Relaxed surfaces of Nb3C (Pmmn)

Miller indices refer to the conventional cell with roughly a = 4.6 Å, b = 8.8 Å, c = 3.0 Å. A slab's termination, or an adsorbate's site, needn't be the most stable one. Unless it was free, the lattice is the bulk crystal's, which may come from another functional.

A (100) slab (4 C and 12 Nb atoms), relaxed in RPBE:
16
Lattice="3.0532 0 0 0 8.8081 0 0 0 21.7339" pbc="T T F"
C 2.725 2.202 7.247
Nb 1.189 0.724 7.426
Nb 1.189 3.68 7.426
Nb 0.087 6.606 7.589
Nb 2.834 2.202 9.709
Nb 1.9 5.072 9.714
Nb 1.9 8.14 9.714
C 0.395 6.606 9.77
Nb 1.154 0.668 12.02
C 2.658 2.202 11.964
Nb 1.154 3.736 12.02
Nb 0.219 6.606 12.025
Nb 2.967 2.202 14.145
Nb 1.864 5.128 14.308
Nb 1.864 8.084 14.308
C 0.328 6.606 14.487

A (100) slab with H added as an adsorbate (8 C, 1 H and 24 Nb atoms), relaxed in RPBE with the first 16 atoms held:
33
Lattice="6.1065 0 0 0 8.8081 0 0 0 21.7339" pbc="T T F"
C 2.725 2.202 5.997
C 5.778 2.202 5.997
Nb 1.189 0.724 6.176
Nb 4.243 0.724 6.176
Nb 1.189 3.68 6.176
Nb 4.243 3.68 6.176
Nb 0.087 6.606 6.339
Nb 3.14 6.606 6.339
Nb 2.834 2.202 8.459
Nb 5.887 2.202 8.459
Nb 1.9 5.072 8.464
Nb 4.953 5.072 8.464
C 0.395 6.606 8.52
C 3.448 6.606 8.52
Nb 1.9 8.14 8.464
Nb 4.953 8.14 8.464
C 2.663 2.198 10.726
C 5.707 2.203 10.729
Nb 1.152 0.677 10.768
Nb 4.214 0.654 10.756
Nb 1.151 3.739 10.764
Nb 4.201 3.73 10.767
Nb 0.207 6.608 10.777
Nb 3.255 6.604 10.771
Nb 2.933 2.212 12.914
Nb 6.013 2.226 12.911
Nb 1.802 5.096 13.106
Nb 4.86 5.128 13.054
Nb 1.811 8.067 13.052
Nb 4.861 8.093 13.057
C 0.272 6.598 13.239
C 3.324 6.595 13.228
H 1.473 3.197 13.935

A (100) slab with H added as an adsorbate (8 C, 1 H and 24 Nb atoms), relaxed in RPBE with the first 16 atoms held:
33
Lattice="6.1065 0 0 0 8.8081 0 0 0 21.7339" pbc="T T F"
C 2.725 2.202 5.997
C 5.778 2.202 5.997
Nb 1.189 0.724 6.176
Nb 4.243 0.724 6.176
Nb 1.189 3.68 6.176
Nb 4.243 3.68 6.176
Nb 0.087 6.606 6.339
Nb 3.14 6.606 6.339
Nb 2.834 2.202 8.459
Nb 5.887 2.202 8.459
Nb 1.9 5.072 8.464
Nb 4.953 5.072 8.464
C 0.395 6.606 8.52
C 3.448 6.606 8.52
Nb 1.9 8.14 8.464
Nb 4.953 8.14 8.464
C 2.678 2.202 10.723
C 5.722 2.202 10.726
Nb 1.165 0.669 10.773
Nb 4.222 0.665 10.759
Nb 1.165 3.735 10.773
Nb 4.222 3.739 10.759
Nb 0.218 6.606 10.778
Nb 3.252 6.606 10.773
Nb 2.917 2.202 12.909
Nb 6.016 2.202 12.919
Nb 1.809 5.135 13.074
Nb 4.862 5.122 13.051
Nb 1.809 8.077 13.074
Nb 4.862 8.09 13.051
C 0.27 6.606 13.24
C 3.33 6.606 13.232
H 1.428 2.202 14.169

A (100) slab with OH added as an adsorbate (8 C, 1 H, 24 Nb and 1 O atoms), relaxed in RPBE with the first 16 atoms held:
34
Lattice="6.1065 0 0 0 8.8081 0 0 0 21.7339" pbc="T T F"
C 2.725 2.202 5.997
C 5.778 2.202 5.997
Nb 1.189 0.724 6.176
Nb 4.243 0.724 6.176
Nb 1.189 3.68 6.176
Nb 4.243 3.68 6.176
Nb 0.087 6.606 6.339
Nb 3.14 6.606 6.339
Nb 2.834 2.202 8.459
Nb 5.887 2.202 8.459
Nb 1.9 5.072 8.464
Nb 4.953 5.072 8.464
C 0.395 6.606 8.52
C 3.448 6.606 8.52
Nb 1.9 8.14 8.464
Nb 4.953 8.14 8.464
C 2.672 2.197 10.737
C 5.727 2.211 10.732
Nb 4.205 3.718 10.749
Nb 4.23 0.649 10.752
Nb 1.16 0.687 10.766
Nb 1.169 3.754 10.795
Nb 0.196 6.612 10.778
Nb 3.241 6.613 10.77
Nb 2.939 2.171 12.921
Nb 5.959 2.236 12.919
Nb 4.82 5.169 12.982
Nb 1.785 8.064 13.03
Nb 4.826 8.138 13.084
Nb 1.758 5.093 13.194
C 0.245 6.614 13.227
C 3.287 6.607 13.216
O 1.52 3.179 14.308
H 1.55 3.05 15.271

A (100) slab with OH added as an adsorbate (8 C, 1 H, 24 Nb and 1 O atoms), relaxed in RPBE with the first 16 atoms held:
34
Lattice="6.1065 0 0 0 8.8081 0 0 0 21.7339" pbc="T T F"
C 2.725 2.202 5.997
C 5.778 2.202 5.997
Nb 1.189 0.724 6.176
Nb 4.243 0.724 6.176
Nb 1.189 3.68 6.176
Nb 4.243 3.68 6.176
Nb 0.087 6.606 6.339
Nb 3.14 6.606 6.339
Nb 2.834 2.202 8.459
Nb 5.887 2.202 8.459
Nb 1.9 5.072 8.464
Nb 4.953 5.072 8.464
C 0.395 6.606 8.52
C 3.448 6.606 8.52
Nb 1.9 8.14 8.464
Nb 4.953 8.14 8.464
Nb 1.161 0.671 10.743
C 2.67 2.202 10.73
C 5.721 2.202 10.746
Nb 1.161 3.733 10.743
Nb 4.212 0.673 10.785
Nb 4.212 3.731 10.785
Nb 0.172 6.606 10.761
Nb 3.244 6.606 10.77
Nb 2.871 2.202 12.949
Nb 6.046 2.202 12.939
Nb 1.78 5.11 13.032
Nb 1.78 8.102 13.032
Nb 4.836 5.154 13.088
Nb 4.836 8.058 13.088
C 0.257 6.606 13.21
C 3.283 6.606 13.266
O 4.471 2.202 14.404
H 4.476 2.202 15.374

A (100) slab with S added as an adsorbate (8 C, 24 Nb and 1 S atoms), relaxed in RPBE with the first 16 atoms held:
33
Lattice="6.1065 0 0 0 8.8081 0 0 0 21.7339" pbc="T T F"
C 2.725 2.202 5.997
C 5.778 2.202 5.997
Nb 1.189 0.724 6.176
Nb 4.243 0.724 6.176
Nb 1.189 3.68 6.176
Nb 4.243 3.68 6.176
Nb 0.087 6.606 6.339
Nb 3.14 6.606 6.339
Nb 2.834 2.202 8.459
Nb 5.887 2.202 8.459
Nb 1.9 5.072 8.464
Nb 4.953 5.072 8.464
C 0.395 6.606 8.52
C 3.448 6.606 8.52
Nb 1.9 8.14 8.464
Nb 4.953 8.14 8.464
Nb 4.203 0.663 10.745
C 2.66 2.201 10.748
C 5.703 2.209 10.707
Nb 1.148 0.672 10.761
Nb 1.153 3.732 10.768
Nb 4.201 3.741 10.81
Nb 0.244 6.598 10.768
Nb 3.304 6.608 10.774
Nb 2.855 2.213 12.949
Nb 5.89 2.165 12.9
Nb 1.894 8.078 13.015
Nb 4.929 8.077 13.018
Nb 1.904 5.136 13.106
Nb 4.984 5.116 13.16
C 0.36 6.626 13.198
C 3.428 6.595 13.23
S 1.019 3.416 14.612

A (100) slab with S added as an adsorbate (8 C, 24 Nb and 1 S atoms), relaxed in RPBE with the first 16 atoms held:
33
Lattice="6.1065 0 0 0 8.8081 0 0 0 21.7339" pbc="T T F"
C 2.725 2.202 5.997
C 5.778 2.202 5.997
Nb 1.189 0.724 6.176
Nb 4.243 0.724 6.176
Nb 1.189 3.68 6.176
Nb 4.243 3.68 6.176
Nb 0.087 6.606 6.339
Nb 3.14 6.606 6.339
Nb 2.834 2.202 8.459
Nb 5.887 2.202 8.459
Nb 1.9 5.072 8.464
Nb 4.953 5.072 8.464
C 0.395 6.606 8.52
C 3.448 6.606 8.52
Nb 1.9 8.14 8.464
Nb 4.953 8.14 8.464
Nb 4.224 0.666 10.739
C 2.675 2.202 10.728
C 5.733 2.202 10.719
Nb 4.224 3.738 10.739
Nb 1.168 0.67 10.795
Nb 1.168 3.735 10.795
Nb 0.197 6.606 10.782
Nb 3.228 6.606 10.77
Nb 3.006 2.202 12.93
Nb 5.932 2.202 12.943
Nb 4.826 5.116 13.029
Nb 4.826 8.096 13.029
Nb 1.77 5.132 13.13
Nb 1.77 8.08 13.13
C 3.291 6.606 13.219
C 0.231 6.606 13.268
S 1.44 2.202 14.754

A (100) slab with CO added as an adsorbate (9 C, 24 Nb and 1 O atoms), relaxed in RPBE with the first 16 atoms held:
34
Lattice="6.1065 0 0 0 8.8081 0 0 0 21.7339" pbc="T T F"
C 2.725 2.202 5.997
C 5.778 2.202 5.997
Nb 1.189 0.724 6.176
Nb 4.243 0.724 6.176
Nb 1.189 3.68 6.176
Nb 4.243 3.68 6.176
Nb 0.087 6.606 6.339
Nb 3.14 6.606 6.339
Nb 2.834 2.202 8.459
Nb 5.887 2.202 8.459
Nb 1.9 5.072 8.464
Nb 4.953 5.072 8.464
C 0.395 6.606 8.52
C 3.448 6.606 8.52
Nb 1.9 8.14 8.464
Nb 4.953 8.14 8.464
C 5.716 2.204 10.713
Nb 1.167 0.676 10.767
Nb 4.221 0.661 10.751
C 2.67 2.207 10.754
Nb 1.158 3.745 10.78
Nb 4.212 3.742 10.787
Nb 0.213 6.604 10.775
Nb 3.264 6.605 10.77
Nb 5.936 2.193 12.889
Nb 2.876 2.18 12.973
Nb 1.834 8.054 13.046
Nb 4.841 8.085 13.042
Nb 4.924 5.095 13.126
Nb 1.795 5.105 13.156
C 0.282 6.65 13.216
C 3.347 6.555 13.207
C 1.457 3.055 14.146
O 0.373 3.816 14.447

A (100) slab with CO added as an adsorbate (9 C, 24 Nb and 1 O atoms), relaxed in RPBE with the first 16 atoms held:
34
Lattice="6.1065 0 0 0 8.8081 0 0 0 21.7339" pbc="T T F"
C 2.725 2.202 5.997
C 5.778 2.202 5.997
Nb 1.189 0.724 6.176
Nb 4.243 0.724 6.176
Nb 1.189 3.68 6.176
Nb 4.243 3.68 6.176
Nb 0.087 6.606 6.339
Nb 3.14 6.606 6.339
Nb 2.834 2.202 8.459
Nb 5.887 2.202 8.459
Nb 1.9 5.072 8.464
Nb 4.953 5.072 8.464
C 0.395 6.606 8.52
C 3.448 6.606 8.52
Nb 1.9 8.14 8.464
Nb 4.953 8.14 8.464
Nb 1.141 0.666 10.748
Nb 4.183 0.674 10.742
C 2.632 2.212 10.738
C 5.673 2.196 10.713
Nb 1.101 3.715 10.777
Nb 4.185 3.742 10.837
Nb 0.315 6.614 10.771
Nb 3.391 6.634 10.771
Nb 5.803 2.061 12.904
Nb 2.629 2.24 12.939
Nb 2.08 5.261 12.982
Nb 5.082 8.101 13.024
Nb 2.058 8.176 13.05
Nb 5.189 5.129 13.198
C 0.524 6.693 13.202
C 3.613 6.66 13.269
C 1.009 3.571 13.776
O 5.911 3.548 14.493
